Relaxed surfaces of InZn4GaMgO8 (R3m)

Miller indices refer to the conventional cell with roughly a = 3.3 Å, c = 57.1 Å. A slab's termination, or an adsorbate's site, needn't be the most stable one. Unless it was free, the lattice is the bulk crystal's, which may come from another functional.

A (10-11) slab (4 Ga, 4 In, 4 Mg, 32 O and 16 Zn atoms), relaxed in r2SCAN with the first 28 atoms held:
60
Lattice="3.284 0 0 -1.642 18.9159 0 0 0 24.6463" pbc="T T F"
Zn 1.642 15.957 10.109
O 1.642 12.779 10.269
Mg 1.642 10.806 10.368
O 1.642 8.366 10.49
Zn 1.642 5.748 10.621
O 1.642 3.796 10.719
In 1.642 0.127 10.903
O 0 15.414 11.086
Zn 0 13.443 11.185
O 0 10.33 11.341
Ga 0 8.378 11.439
O 0 6.424 11.537
Zn 0 3.214 11.698
O 0 1.271 11.795
Zn 0 16.1 12.95
O 0 18.066 12.851
O 0 12.921 13.109
Mg 0 10.948 13.208
O 0 8.509 13.331
Zn 0 5.891 13.462
O 0 3.938 13.56
In 0 0.27 13.744
O 1.642 15.557 13.926
Zn 1.642 13.585 14.025
O 1.642 10.472 14.181
Ga 1.642 8.521 14.279
O 1.642 6.567 14.377
Zn 1.642 3.357 14.538
O 0 17.818 7.183
O 0 12.532 7.473
O 0 8.363 7.603
Mg 0 10.6 7.62
Zn 0 15.965 7.605
O 0 3.668 7.992
Zn 0 5.524 8.078
In 1.642 18.82 8.064
Zn 1.642 13.118 8.24
O 1.642 15.249 8.228
Ga 1.642 8.289 8.486
O 1.642 10.251 8.522
O 1.642 6.311 8.679
Zn 1.642 3.068 8.785
O 1.642 1.081 8.893
O 1.642 17.913 10.035
O 1.642 1.426 14.642
Zn 1.642 16.263 15.834
O 1.642 18.259 15.781
O 1.642 12.93 15.985
O 1.642 8.627 16.125
Mg 1.642 10.929 16.217
O 1.642 4.148 16.434
Zn 1.642 6.198 16.407
Zn 0 13.821 16.464
In 1.642 0.502 16.592
O 0 15.664 16.632
Zn 0 3.359 17.033
Ga 0 8.626 17.078
O 0 10.429 17.223
O 0 6.811 17.334
O 0 1.534 17.469

A (11-20) slab (7 Ga, 7 In, 7 Mg, 56 O and 28 Zn atoms), relaxed in r2SCAN:
105
Lattice="5.6881 0 0 1.896 18.8921 0 0 0 24.1921" pbc="T T F"
O 1.948 6.376 7.048
O 2.018 9.994 6.998
O 5.592 8.328 7.117
O 1.733 1.054 7.156
Ga 1.77 8.201 7.211
Mg 5.792 10.484 7.164
O 5.746 12.416 7.236
O 5.852 17.86 7.155
In 0.005 -0.001 7.318
O 5.648 3.782 7.258
Zn 5.899 5.648 7.347
O 1.956 15.179 7.263
Zn 1.584 2.898 7.526
Zn 1.652 13.333 7.469
Zn 5.992 16.007 7.542
In 2.85 0.007 8.743
Zn 2.836 5.714 8.716
Ga 4.722 8.224 8.748
Mg 2.842 10.613 8.705
Zn 4.752 13.15 8.734
O 4.706 1.148 8.832
Zn 4.658 3.132 8.81
O 2.771 3.708 8.813
O 4.739 6.245 8.794
O 2.828 8.215 8.85
O 4.739 10.172 8.815
O 2.859 12.61 8.821
O 4.814 15.198 8.817
Zn 2.941 15.774 8.832
O 2.891 17.771 8.839
O 1.894 1.094 10.428
O 1.883 6.224 10.434
O 5.664 8.215 10.446
O 1.885 10.175 10.42
Mg 5.676 10.69 10.443
O 5.701 17.808 10.421
In 0.004 0 10.473
Zn 1.847 3.064 10.491
O 5.646 3.675 10.468
Zn 5.666 5.655 10.466
Ga 1.871 8.213 10.454
O 5.696 12.676 10.458
Zn 1.912 13.223 10.474
O 1.939 15.226 10.467
Zn 5.739 15.812 10.492
O 4.73 1.087 12.096
Zn 4.708 3.054 12.096
O 2.817 3.664 12.096
Zn 2.81 5.643 12.096
O 4.704 6.245 12.096
Ga 4.726 8.216 12.096
O 2.818 8.254 12.096
O 4.739 10.163 12.096
Mg 2.83 10.649 12.096
O 2.866 12.638 12.096
Zn 4.753 13.25 12.096
O 4.763 15.252 12.096
Zn 2.872 15.826 12.096
O 2.857 17.812 12.096
In 4.745 18.881 12.096
In 0.004 0 13.719
Zn 1.847 3.064 13.701
O 5.646 3.675 13.724
Zn 5.666 5.655 13.727
Ga 1.871 8.213 13.738
O 5.664 8.215 13.746
Mg 5.676 10.69 13.749
O 5.696 12.676 13.734
Zn 1.912 13.223 13.719
O 1.939 15.226 13.725
Zn 5.739 15.812 13.7
O 1.894 1.094 13.764
O 1.883 6.224 13.758
O 1.885 10.175 13.772
O 5.701 17.808 13.771
O 2.828 8.215 15.342
In 2.85 0.007 15.449
O 4.706 1.148 15.36
Zn 4.658 3.132 15.383
O 2.771 3.708 15.379
O 4.739 6.245 15.398
Ga 4.722 8.224 15.444
O 4.739 10.172 15.377
O 2.859 12.61 15.371
O 4.814 15.198 15.375
Zn 2.941 15.774 15.36
O 2.891 17.771 15.353
Zn 2.836 5.714 15.476
Mg 2.842 10.613 15.487
Zn 4.752 13.15 15.458
Zn 1.584 2.898 16.666
Zn 1.652 13.333 16.723
Zn 5.992 16.007 16.65
Zn 5.899 5.648 16.845
In 0.005 -0.001 16.874
O 5.648 3.782 16.935
O 1.956 15.179 16.929
O 1.733 1.054 17.036
Ga 1.77 8.201 16.981
Mg 5.792 10.484 17.028
O 5.746 12.416 16.956
O 5.852 17.86 17.037
O 1.948 6.376 17.144
O 5.592 8.328 17.075
O 2.018 9.994 17.194

A (11-23) slab (7 Ga, 7 In, 7 Mg, 56 O and 28 Zn atoms), relaxed in r2SCAN with the first 39 atoms held:
105
Lattice="5.6881 0 0 -0.948 18.9633 0 0 0 25.62" pbc="T T F"
In 1.896 18.237 10.756
O 4.74 0.367 10.851
Zn 4.74 2.306 11.02
O 2.844 2.933 11.074
Zn 2.844 4.881 11.244
O 4.74 5.508 11.298
O 2.844 7.492 11.471
Ga 4.74 7.457 11.468
O 4.74 9.403 11.637
Mg 2.844 9.925 11.682
O 2.844 11.894 11.853
Zn 4.74 12.509 11.907
O 4.74 14.475 12.078
Zn 2.844 15.064 12.129
O 2.844 17.025 12.299
In 4.74 18.095 12.392
O 1.896 0.225 12.487
Zn 1.896 2.164 12.656
O 0 2.791 12.71
Zn 0 4.738 12.879
O 1.896 5.365 12.934
Ga 1.896 7.315 13.103
O 0 7.35 13.106
O 1.896 9.261 13.273
Mg 0 9.783 13.318
O 0 11.752 13.489
Zn 1.896 12.367 13.542
O 1.896 14.333 13.713
Zn 0 14.922 13.765
O 0 16.883 13.935
In 1.896 17.953 14.028
O 4.74 0.083 14.123
Zn 4.74 2.022 14.292
O 2.844 2.649 14.346
Zn 2.844 4.596 14.515
O 4.74 5.223 14.57
O 2.844 7.208 14.742
Ga 4.74 7.172 14.739
O 4.74 9.119 14.908
O 2.104 15.761 7.166
O -0.018 17.46 7.419
O 4.445 0.442 7.566
Zn 0.285 15.577 7.584
In 1.982 17.972 7.557
O 2.804 3.305 7.939
O 4.791 5.937 7.966
Zn 4.326 2.229 8.057
Zn 3.084 5.123 8.191
Ga 4.613 7.741 8.249
O 2.75 7.893 8.162
O 4.858 9.556 8.189
Mg 2.938 10.009 8.383
O 2.877 11.943 8.608
O 4.851 14.624 8.793
Zn 2.947 15.295 8.836
Zn 4.515 12.732 8.92
In 4.76 18.424 9.05
O 1.898 0.474 9.226
O 3.002 17.208 9.285
Zn 1.807 2.419 9.359
O -0.089 3.052 9.38
Zn 0.01 5.042 9.504
O 1.892 5.655 9.663
Ga 1.89 7.617 9.775
O 0 7.66 9.878
O 1.91 9.574 10.018
Mg 0.004 9.964 9.951
O -0.002 11.963 10.241
Zn 1.893 12.531 10.18
O 1.956 14.523 10.415
Zn 0.092 15.206 10.536
O 0.027 17.135 10.698
Mg 2.844 9.623 14.938
Zn 4.724 12.192 15.112
O 2.844 11.605 15.177
O 4.773 14.162 15.38
Zn 2.873 14.703 15.402
O 2.88 16.691 15.564
In 4.74 17.805 15.71
O 0.905 18.955 15.765
Zn 1.842 1.961 15.927
O -0.045 2.555 16.02
Zn -0.008 4.533 16.231
O 1.899 5.088 16.231
Ga 1.903 7.026 16.415
O -0.002 7.112 16.366
O 1.917 8.988 16.535
Mg 0.023 9.326 16.604
Zn 0.315 14.818 16.698
O 0.001 11.383 16.77
Zn 1.887 12.037 16.916
O 1.939 13.955 16.94
Zn 4.448 1.612 17.206
O 0.157 16.634 17.221
In 1.893 17.682 17.164
O 3.631 18.711 17.409
O 2.825 2.481 17.547
Zn 3.072 4.334 17.602
O 4.785 5.103 17.949
Ga 4.59 6.929 17.955
Zn 4.373 11.387 17.986
O 2.724 7.019 18.098
O 4.784 8.749 18.294
Mg 2.812 9.082 18.263
O 2.706 11.052 18.476

A (01-12) slab (8 Ga, 8 In, 8 Mg, 64 O and 32 Zn atoms), relaxed in r2SCAN with the first 50 atoms held:
120
Lattice="6.5681 0 0 0 18.987 0 0 0 25.6594" pbc="T T F"
O 1.642 7.909 10.824
O 4.926 7.909 10.824
O 0 0.698 11.053
O 3.284 0.698 11.053
Mg 1.642 10.339 11.068
Mg 4.926 10.339 11.068
Zn 0 2.634 11.247
Zn 3.284 2.634 11.247
O 1.642 12.305 11.265
O 4.926 12.305 11.265
O 0 5.832 11.568
O 3.284 5.832 11.568
Zn 1.642 15.471 11.583
Zn 4.926 15.471 11.583
Ga 0 7.779 11.763
Ga 3.284 7.779 11.763
O 1.642 17.43 11.779
O 4.926 17.43 11.779
O 0 9.723 11.958
O 3.284 9.723 11.958
Zn 0 12.824 12.27
Zn 3.284 12.824 12.27
O 0 14.789 12.467
O 3.284 14.789 12.467
In 0 18.404 12.83
In 3.284 18.404 12.83
O 0 3.072 13.196
O 3.284 3.072 13.196
Zn 0 5.017 13.392
Zn 3.284 5.017 13.392
O 0 7.625 13.653
O 3.284 7.625 13.653
O 1.642 0.414 13.883
O 4.926 0.414 13.883
Mg 0 10.055 13.897
Mg 3.284 10.055 13.897
Zn 1.642 2.35 14.077
Zn 4.926 2.35 14.077
O 0 12.021 14.095
O 3.284 12.021 14.095
O 1.642 5.548 14.398
O 4.926 5.548 14.398
Zn 0 15.187 14.412
Zn 3.284 15.187 14.412
Ga 1.642 7.495 14.593
Ga 4.926 7.495 14.593
O 0 17.146 14.609
O 3.284 17.146 14.609
O 1.642 9.439 14.788
O 4.926 9.439 14.788
O 3.284 3.979 7.622
In 0 0.983 7.665
O 0 3.287 7.691
Zn 3.284 5.832 7.93
O 3.284 7.861 7.988
O 0 8.412 7.982
Zn 0 5.145 8.07
O 1.854 1.098 8.28
O 4.714 1.098 8.28
Mg 0 10.45 8.347
Mg 3.284 10.856 8.421
Zn 1.873 3.05 8.472
Zn 4.695 3.05 8.472
O 0 12.365 8.49
O 3.284 12.736 8.532
O 1.492 6.075 8.774
O 5.076 6.075 8.774
Ga 1.616 8.061 8.839
Ga 4.952 8.061 8.839
O 0 17.883 8.81
O 1.741 10.012 9.116
O 4.827 10.012 9.116
Zn 0 16.02 9.099
O 3.284 17.548 9.135
Zn 3.284 15.694 9.167
Zn 1.564 13.031 9.348
Zn 5.004 13.031 9.348
O 1.55 15.046 9.629
O 5.018 15.046 9.629
In 1.71 18.694 9.941
In 4.858 18.694 9.941
O 1.648 3.38 10.441
O 4.92 3.38 10.441
Zn 1.642 5.337 10.612
Zn 4.926 5.337 10.612
Zn 1.645 12.5 15.016
Zn 4.923 12.5 15.016
O 1.636 14.454 15.246
O 4.932 14.454 15.246
In 1.58 18.135 15.691
In 4.988 18.135 15.691
O 1.703 2.89 16.062
O 4.865 2.89 16.062
Zn 1.661 4.884 16.359
Zn 4.907 4.884 16.359
O 1.652 7.357 16.437
O 4.916 7.357 16.437
O 0 0.278 16.53
Zn 0 2.104 16.459
Zn 3.284 1.905 16.554
O 3.284 0.036 16.826
Mg 1.674 9.597 16.869
Mg 4.894 9.597 16.869
O 1.722 11.623 16.913
O 4.846 11.623 16.913
Zn 1.468 14.846 17.195
Zn 5.1 14.846 17.195
O 0 5.383 17.34
O 3.284 5.374 17.392
Ga 0 7.216 17.356
Ga 3.284 7.193 17.401
O 1.448 16.8 17.414
O 5.12 16.8 17.414
Zn 0 12.217 17.501
Zn 3.284 12.603 17.517
O 3.284 8.948 17.826
O 0 8.993 17.757
O 3.284 14.458 17.928
O 0 13.991 18.029
In 3.284 17.007 18.023
